Relaxed structures from a DFT study of interstitial Ta at the 30° Shockley partial in Si (Fd-3m)

They can include metastable forms and reference structures, such as a clean host or a free molecule. Learned potentials proposed many of the starting structures, and made any amorphous part.

The defect in the dipole's cell (Si576Ta, net moment 1 μB), relaxed in r2SCAN:
577
Lattice="20.5541 -18.8822 0.9265 19.5229 18.8822 -0.7957 0 0 15.3992" pbc="T T T"
Si 11.992 9.032 -0.306
Si 27.568 9.827 -0.267
Si 25.382 6.675 -0.181
Si 25.363 9.024 -0.185
Si 14.233 9.811 -0.195
Si 14.257 12.179 -0.167
Si 21.02 2.744 -0.053
Si 16.552 3.532 -0.087
Si 16.502 5.888 -0.149
Si 23.172 5.89 -0.133
Si 18.727 6.668 -0.124
Si 18.708 9.024 -0.135
Si 20.932 9.806 -0.133
Si 20.94 12.163 -0.101
Si 23.159 12.95 -0.129
Si 16.5 12.953 -0.107
Si 23.195 15.306 -0.062
Si 16.556 15.313 -0.029
Si 18.8 16.106 -0.01
Si 12.38 -0.412 0.139
Si 14.552 0.388 0.066
Si 21.118 0.391 0.052
Si 12.422 -2.779 0.264
Si 28.086 -6.675 0.396
Si 10.289 -6.034 0.434
Si 10.284 -3.726 0.435
Si 30.375 -3.478 0.399
Si 30.324 -5.866 0.522
Si 8.049 -6.724 0.555
Si 5.878 -2.773 0.673
Si 5.952 -0.392 0.85
Si 32.622 -2.71 0.856
Si 3.787 0.41 0.943
Si 39.551 -0.408 1.07
Si 37.361 0.396 1.124
Si 4.064 2.764 1.164
Si 6.333 3.53 1.244
Si 32.824 -0.364 1.282
Si 6.378 5.894 1.32
Si 33.117 3.611 1.431
Si 33.135 5.95 1.478
Si 8.628 6.646 1.52
Si 30.909 2.871 1.639
Si 28.704 6.722 1.604
Si 28.69 9.06 1.629
Si 10.875 9.845 1.594
Si 9.186 -0.624 1.716
Si 10.951 2.693 1.68
Si 13.137 5.878 1.683
Si 26.507 5.906 1.734
Si 15.358 9.031 1.742
Si 24.254 9.801 1.75
Si 24.35 2.755 1.834
Si 13.175 3.515 1.762
Si 26.548 3.554 1.777
Si 19.844 5.882 1.809
Si 15.368 6.668 1.76
Si 22.061 6.664 1.797
Si 22.039 9.017 1.788
Si 17.59 9.81 1.787
Si 24.255 12.149 1.777
Si 17.607 12.17 1.819
Si 19.837 12.954 1.833
Si 28.819 -0.353 1.852
Si 24.486 0.407 1.891
Si 17.681 2.744 1.86
Si 19.899 3.528 1.863
Si 19.887 15.311 1.907
Si 22.112 16.107 1.886
Si 15.598 -0.4 2.039
Si 22.28 -0.392 1.967
Si 11.246 0.367 2.036
Si 17.803 0.392 1.999
Si 17.964 -16.116 2.097
Si 20.19 -15.321 2.08
Si 26.795 -3.586 2.078
Si 20.172 -3.533 2.105
Si 15.724 -2.753 2.125
Si 22.388 -2.746 2.097
Si 20.238 -12.965 2.151
Si 15.824 -12.155 2.204
Si 22.467 -12.184 2.168
Si 15.824 -9.806 2.229
Si 22.482 -9.826 2.195
Si 24.713 -9.053 2.243
Si 18.04 -9.024 2.191
Si 18.018 -6.671 2.177
Si 24.703 -6.694 2.214
Si 13.572 -5.904 2.241
Si 20.236 -5.888 2.166
Si 13.526 -3.552 2.19
Si 29.081 -2.756 2.151
Si 11.39 -9.062 2.347
Si 26.93 -5.921 2.288
Si 9.17 -2.884 2.327
Si 30.883 0.611 2.253
Si 29.203 -9.854 2.404
Si 11.376 -6.725 2.37
Si 31.445 -6.651 2.498
Si 6.943 -5.956 2.5
Si 6.962 -3.618 2.547
Si 33.697 -5.901 2.677
Si 7.256 0.365 2.698
Si 33.739 -3.537 2.774
Si 36.011 -2.774 2.833
Si 2.716 -0.406 2.861
Si 0.525 0.399 2.915
Si 36.289 -0.418 3.043
Si 34.128 0.391 3.131
Si 7.478 2.705 3.152
Si 34.203 2.77 3.308
Si 32.037 6.726 3.424
Si 9.748 3.431 3.536
Si 29.829 3.737 3.537
Si 9.754 5.822 3.479
Si 29.796 6.042 3.541
Si 11.994 9.026 3.542
Si 11.989 6.646 3.582
Si 27.583 9.811 3.584
Si 27.694 0.519 3.742
Si 14.319 2.736 3.727
Si 27.67 2.853 3.729
Si 16.495 5.884 3.7
Si 23.184 5.881 3.718
Si 18.722 6.666 3.726
Si 25.393 6.677 3.669
Si 18.707 9.023 3.713
Si 25.369 9.027 3.664
Si 14.231 9.814 3.656
Si 20.931 9.808 3.715
Si 14.253 12.184 3.686
Si 20.946 12.165 3.745
Si 16.495 12.955 3.748
Si 23.168 12.952 3.717
Si 21.029 2.743 3.795
Si 16.545 3.526 3.764
Si 23.238 3.526 3.765
Si 16.55 15.315 3.83
Si 23.215 15.309 3.782
Si 18.789 16.107 3.847
Si 18.959 -0.393 3.914
Si 25.514 -0.383 3.85
Si 14.439 0.386 3.946
Si 21.164 0.391 3.89
Si 21.276 -16.115 3.998
Si 16.886 -15.311 4.045
Si 23.518 -15.321 4.023
Si 16.848 -3.538 4.049
Si 25.616 -2.799 3.976
Si 19.055 -2.746 4.022
Si 12.226 -0.429 4.045
Si 16.919 -12.955 4.111
Si 23.577 -12.962 4.096
Si 19.138 -12.172 4.085
Si 19.146 -9.815 4.114
Si 21.37 -9.038 4.118
Si 21.349 -6.682 4.102
Si 16.906 -5.889 4.103
Si 23.584 -5.926 4.135
Si 23.438 -3.574 4.078
Si 12.415 -2.775 4.121
Ta 27.895 -1.931 4.084
Si 25.82 -12.187 4.163
Si 12.513 -9.827 4.243
Si 25.846 -9.82 4.183
Si 14.718 -9.024 4.164
Si 14.696 -6.676 4.154
Si 28.095 -6.661 4.246
Si 28.087 -9.039 4.299
Si 10.245 -5.914 4.292
Si 10.225 -3.553 4.299
Si 30.344 -3.443 4.333
Si 8.047 -6.725 4.407
Si 30.319 -5.824 4.386
Si 5.918 -2.792 4.514
Si 6.131 -0.43 4.637
Si 32.611 -2.715 4.69
Si 3.924 0.391 4.746
Si 30.938 0.633 4.701
Si 32.984 -0.385 5.026
Si 39.491 -0.406 4.96
Si 37.298 0.398 5.027
Si 4.084 2.755 5.003
Si 6.347 3.518 5.078
Si 6.387 5.886 5.161
Si 33.145 3.622 5.256
Si 33.146 5.957 5.326
Si 30.948 2.877 5.375
Si 8.633 6.644 5.364
Si 10.878 9.835 5.44
Si 10.923 2.679 5.544
Si 13.128 5.867 5.537
Si 28.7 6.723 5.507
Si 28.689 9.06 5.505
Si 13.159 3.499 5.616
Si 26.499 5.909 5.595
Si 15.361 6.66 5.61
Si 22.063 6.663 5.642
Si 15.356 9.024 5.589
Si 22.038 9.016 5.635
Si 17.59 9.805 5.635
Si 24.253 9.799 5.599
Si 24.25 12.147 5.63
Si 17.686 2.746 5.705
Si 24.344 2.733 5.698
Si 19.902 3.528 5.71
Si 26.532 3.557 5.662
Si 19.846 5.882 5.655
Si 17.612 12.165 5.665
Si 19.841 12.952 5.679
Si 19.896 15.31 5.749
Si 22.124 16.108 5.726
Si 15.633 -0.4 5.843
Si 22.255 -0.396 5.844
Si 29.116 -0.394 5.82
Si 17.829 0.394 5.819
Si 24.462 0.376 5.807
Si 20.183 -15.317 5.937
Si 17.955 -16.114 5.957
Si 20.238 -12.958 6.004
Si 22.469 -12.171 6.021
Si 22.495 -9.81 6.048
Si 18.041 -9.023 6.044
Si 18.016 -6.671 6.032
Si 20.233 -5.891 6.022
Si 13.533 -3.556 6.038
Si 20.161 -3.536 5.966
Si 15.73 -2.754 5.966
Si 22.371 -2.745 5.995
Si 11.089 0.348 5.985
Si 15.831 -12.15 6.05
Si 15.826 -9.802 6.08
Si 24.731 -9.029 6.098
Si 24.741 -6.662 6.078
Si 13.577 -5.907 6.083
Si 27.032 -3.517 6.102
Si 11.39 -9.066 6.173
Si 11.38 -6.73 6.171
Si 26.988 -5.877 6.152
Si 29.204 -9.856 6.252
Si 31.447 -6.667 6.334
Si 9.142 -2.874 6.304
Si 29.287 -2.704 6.29
Si 6.936 -5.959 6.354
Si 6.942 -3.622 6.425
Si 33.69 -5.896 6.531
Si 33.733 -3.526 6.619
Si 35.995 -2.764 6.689
Si 2.777 -0.405 6.658
Si 0.584 0.399 6.724
Si 7.09 0.393 6.651
Si 36.149 -0.399 6.937
Si 9.141 -0.622 6.96
Si 33.941 0.426 7.048
Si 7.449 2.723 7.022
Si 34.162 2.787 7.17
Si 9.747 5.827 7.332
Si 32.033 6.719 7.272
Si 9.733 3.44 7.392
Si 29.855 3.546 7.378
Si 29.834 5.907 7.387
Si 11.986 6.644 7.434
Si 11.995 9.023 7.391
Si 27.568 9.826 7.434
Si 16.5 5.888 7.549
Si 25.381 6.676 7.524
Si 25.362 9.024 7.515
Si 14.234 9.809 7.503
Si 14.26 12.177 7.527
Si 27.845 0.418 7.641
Si 14.332 2.735 7.573
Si 21.019 2.741 7.648
Si 27.666 2.764 7.562
Si 16.551 3.532 7.611
Si 23.228 3.525 7.617
Si 23.174 5.879 7.568
Si 18.726 6.668 7.574
Si 18.708 9.024 7.563
Si 20.931 9.807 7.565
Si 20.94 12.164 7.597
Si 16.502 12.953 7.591
Si 23.159 12.95 7.569
Si 23.194 15.306 7.636
Si 25.639 -0.398 7.71
Si 16.563 15.312 7.668
Si 18.804 16.106 7.689
Si 21.289 -16.115 7.841
Si 12.379 -0.412 7.837
Si 18.916 -0.397 7.774
Si 14.551 0.389 7.763
Si 21.123 0.388 7.752
Si 16.865 -15.316 7.902
Si 23.529 -15.325 7.862
Si 23.582 -12.965 7.94
Si 19.134 -12.172 7.937
Si 21.361 -6.673 7.95
Si 16.834 -3.537 7.903
Si 23.549 -3.535 7.907
Si 19.04 -2.75 7.878
Si 25.78 -2.743 7.92
Si 16.911 -12.957 7.964
Si 25.825 -12.198 8.007
Si 19.149 -9.814 7.964
Si 25.849 -9.83 8.033
Si 14.709 -9.031 8.015
Si 21.374 -9.031 7.968
Si 14.683 -6.682 8.007
Si 16.893 -5.89 7.955
Si 23.589 -5.892 7.977
Si 12.42 -2.779 7.962
Si 12.495 -9.817 8.094
Si 28.096 -6.68 8.11
Si 10.288 -6.034 8.134
Si 10.282 -3.726 8.134
Si 28.089 -9.056 8.155
Si 30.337 -5.884 8.241
Si 30.387 -3.509 8.248
Si 8.048 -6.725 8.255
Si 5.877 -2.773 8.371
Si 5.951 -0.393 8.549
Si 32.634 -2.726 8.567
Si 3.787 0.409 8.642
Si 39.55 -0.407 8.769
Si 37.359 0.398 8.823
Si 4.064 2.763 8.863
Si 6.333 3.527 8.944
Si 32.821 -0.378 8.988
Si 6.378 5.891 9.02
Si 33.117 3.611 9.135
Si 33.135 5.949 9.18
Si 8.629 6.639 9.222
Si 28.701 6.719 9.307
Si 28.689 9.057 9.33
Si 10.884 9.82 9.297
Si 9.185 -0.625 9.415
Si 10.951 2.691 9.379
Si 30.909 2.873 9.35
Si 13.138 5.875 9.383
Si 26.505 5.899 9.435
Si 15.359 9.029 9.441
Si 24.252 9.804 9.449
Si 24.352 2.741 9.54
Si 13.175 3.513 9.461
Si 26.548 3.546 9.486
Si 19.842 5.882 9.507
Si 15.368 6.667 9.459
Si 22.06 6.665 9.493
Si 22.038 9.018 9.485
Si 17.591 9.809 9.486
Si 17.608 12.169 9.518
Si 24.253 12.152 9.475
Si 19.838 12.953 9.532
Si 28.828 -0.375 9.645
Si 24.478 0.387 9.616
Si 17.678 2.745 9.558
Si 19.895 3.528 9.561
Si 19.889 15.31 9.606
Si 22.114 16.107 9.586
Si 15.595 -0.399 9.737
Si 22.273 -0.4 9.668
Si 11.246 0.366 9.735
Si 17.8 0.392 9.696
Si 17.966 -16.115 9.798
Si 20.191 -15.319 9.78
Si 20.18 -3.535 9.804
Si 15.717 -2.753 9.824
Si 22.399 -2.753 9.806
Si 20.241 -12.962 9.851
Si 15.824 -12.156 9.904
Si 22.471 -12.179 9.867
Si 15.824 -9.807 9.928
Si 22.489 -9.819 9.896
Si 18.04 -9.025 9.891
Si 24.721 -9.042 9.943
Si 18.017 -6.672 9.876
Si 24.712 -6.679 9.92
Si 13.57 -5.905 9.941
Si 20.235 -5.889 9.865
Si 13.522 -3.552 9.889
Si 26.899 -3.531 9.898
Si 11.388 -9.063 10.048
Si 26.943 -5.893 9.996
Si 9.169 -2.884 10.026
Si 29.119 -2.702 10.023
Si 30.891 0.613 9.96
Si 29.206 -9.863 10.108
Si 11.375 -6.726 10.07
Si 31.465 -6.685 10.193
Si 6.942 -5.955 10.199
Si 6.961 -3.617 10.246
Si 33.708 -5.912 10.376
Si 7.256 0.364 10.397
Si 33.77 -3.548 10.467
Si 36.03 -2.776 10.535
Si 2.716 -0.406 10.56
Si 0.525 0.399 10.614
Si 36.291 -0.418 10.744
Si 34.126 0.383 10.833
Si 7.478 2.703 10.851
Si 34.201 2.765 11.01
Si 32.028 6.718 11.123
Si 9.749 3.427 11.237
Si 29.792 3.717 11.239
Si 9.756 5.816 11.179
Si 29.789 6.026 11.241
Si 12 9.015 11.246
Si 11.992 6.638 11.285
Si 27.582 9.812 11.283
Si 14.318 2.736 11.428
Si 27.652 2.771 11.411
Si 16.495 5.884 11.4
Si 23.181 5.886 11.414
Si 18.721 6.666 11.425
Si 25.39 6.682 11.364
Si 18.707 9.024 11.413
Si 25.367 9.03 11.361
Si 14.235 9.809 11.358
Si 20.931 9.809 11.414
Si 14.258 12.178 11.388
Si 20.945 12.166 11.445
Si 16.499 12.952 11.449
Si 23.167 12.952 11.418
Si 27.693 0.403 11.535
Si 21.025 2.744 11.493
Si 16.544 3.526 11.464
Si 23.232 3.532 11.459
Si 16.559 15.311 11.532
Si 23.215 15.31 11.482
Si 18.795 16.106 11.548
Si 18.952 -0.395 11.611
Si 25.522 -0.401 11.59
Si 14.439 0.386 11.646
Si 21.154 0.391 11.586
Si 21.276 -16.116 11.697
Si 16.884 -15.313 11.746
Si 23.518 -15.322 11.722
Si 16.842 -3.539 11.744
Si 19.047 -2.749 11.713
Si 12.226 -0.429 11.745
Si 16.918 -12.957 11.811
Si 23.576 -12.963 11.795
Si 19.138 -12.172 11.785
Si 19.146 -9.815 11.813
Si 21.37 -9.034 11.816
Si 21.35 -6.677 11.8
Si 16.903 -5.891 11.801
Si 23.575 -5.898 11.827
Si 23.519 -3.542 11.755
Si 12.413 -2.774 11.821
Si 25.739 -2.749 11.778
Si 25.819 -12.19 11.861
Si 12.509 -9.833 11.943
Si 25.845 -9.822 11.883
Si 14.714 -9.028 11.863
Si 14.693 -6.679 11.853
Si 28.086 -9.044 12
Si 28.093 -6.663 11.95
Si 10.245 -5.913 11.991
Si 10.223 -3.553 11.999
Si 30.344 -3.451 12.001
Si 8.046 -6.724 12.106
Si 30.331 -5.844 12.062
Si 5.918 -2.792 12.214
Si 6.131 -0.43 12.336
Si 32.632 -2.734 12.373
Si 3.924 0.391 12.446
Si 30.933 0.612 12.415
Si 32.985 -0.401 12.731
Si 39.494 -0.407 12.66
Si 37.302 0.397 12.726
Si 4.084 2.755 12.703
Si 6.347 3.517 12.777
Si 6.386 5.885 12.86
Si 33.134 3.614 12.954
Si 33.141 5.951 13.024
Si 30.933 2.865 13.069
Si 8.633 6.639 13.063
Si 10.877 9.834 13.136
Si 10.923 2.678 13.246
Si 13.129 5.865 13.241
Si 28.697 6.725 13.203
Si 28.689 9.061 13.203
Si 13.16 3.498 13.318
Si 26.534 3.562 13.325
Si 26.497 5.911 13.285
Si 15.363 6.659 13.312
Si 22.061 6.668 13.339
Si 15.358 9.023 13.293
Si 22.037 9.019 13.333
Si 17.591 9.804 13.337
Si 24.253 9.8 13.298
Si 24.25 12.147 13.33
Si 28.983 -0.351 13.387
Si 17.685 2.746 13.405
Si 24.339 2.753 13.392
Si 19.901 3.529 13.409
Si 19.845 5.884 13.355
Si 17.613 12.163 13.368
Si 19.842 12.951 13.38
Si 22.125 16.108 13.428
Si 15.632 -0.4 13.543
Si 22.236 -0.4 13.541
Si 17.827 0.393 13.518
Si 24.429 0.4 13.497
Si 19.898 15.309 13.452
Si 20.183 -15.318 13.636
Si 20.157 -3.537 13.65
Si 22.365 -2.753 13.648
Si 17.956 -16.116 13.657
Si 20.236 -12.961 13.703
Si 15.827 -12.154 13.749
Si 22.466 -12.174 13.72
Si 22.487 -9.815 13.746
Si 18.038 -9.025 13.742
Si 18.012 -6.673 13.73
Si 20.228 -5.891 13.717
Si 13.533 -3.555 13.738
Si 26.907 -3.512 13.732
Si 15.73 -2.754 13.665
Si 11.09 0.347 13.686
Si 15.823 -9.806 13.778
Si 24.721 -9.036 13.794
Si 24.713 -6.672 13.766
Si 13.577 -5.907 13.783
Si 26.947 -5.881 13.842
Si 29.14 -2.683 13.836
Si 29.204 -9.862 13.949
Si 11.389 -9.065 13.872
Si 11.38 -6.729 13.87
Si 31.448 -6.666 14.026
Si 9.143 -2.873 14.005
Si 6.936 -5.958 14.054
Si 6.943 -3.622 14.125
Si 33.693 -5.901 14.231
Si 33.734 -3.531 14.317
Si 35.997 -2.765 14.387
Si 2.778 -0.405 14.358
Si 0.586 0.398 14.424
Si 7.09 0.394 14.351
Si 36.155 -0.4 14.637
Si 9.141 -0.621 14.66
Si 33.948 0.423 14.742
Si 7.448 2.724 14.722
Si 34.161 2.784 14.865
Si 9.747 5.828 15.033
Si 32.031 6.719 14.97
Si 9.733 3.44 15.093
Si 29.848 3.548 15.071
Si 29.832 5.909 15.082
Si 11.984 6.651 15.134
Si 27.651 2.785 15.239
Si 27.814 0.445 15.296
Si 14.333 2.734 15.274
Si 23.227 3.54 15.312
Si 25.616 -0.387 15.383
Si 21.29 -16.116 15.54
Si 18.914 -0.396 15.475
Si 16.863 -15.317 15.6
Si 23.53 -15.325 15.562
Si 23.581 -12.966 15.639
Si 19.132 -12.174 15.636
Si 21.353 -6.676 15.647
Si 16.837 -3.537 15.6
Si 23.5 -3.537 15.581
Si 19.043 -2.749 15.569
Si 25.704 -2.733 15.576
Si 16.909 -12.959 15.663
Si 25.824 -12.197 15.705
Si 19.145 -9.817 15.662
Si 25.845 -9.829 15.729
Si 14.709 -9.031 15.714
Si 21.369 -9.034 15.667
Si 14.683 -6.682 15.706
Si 16.894 -5.89 15.654
Si 23.578 -5.895 15.673
Si 12.495 -9.817 15.793
Si 28.086 -9.053 15.845
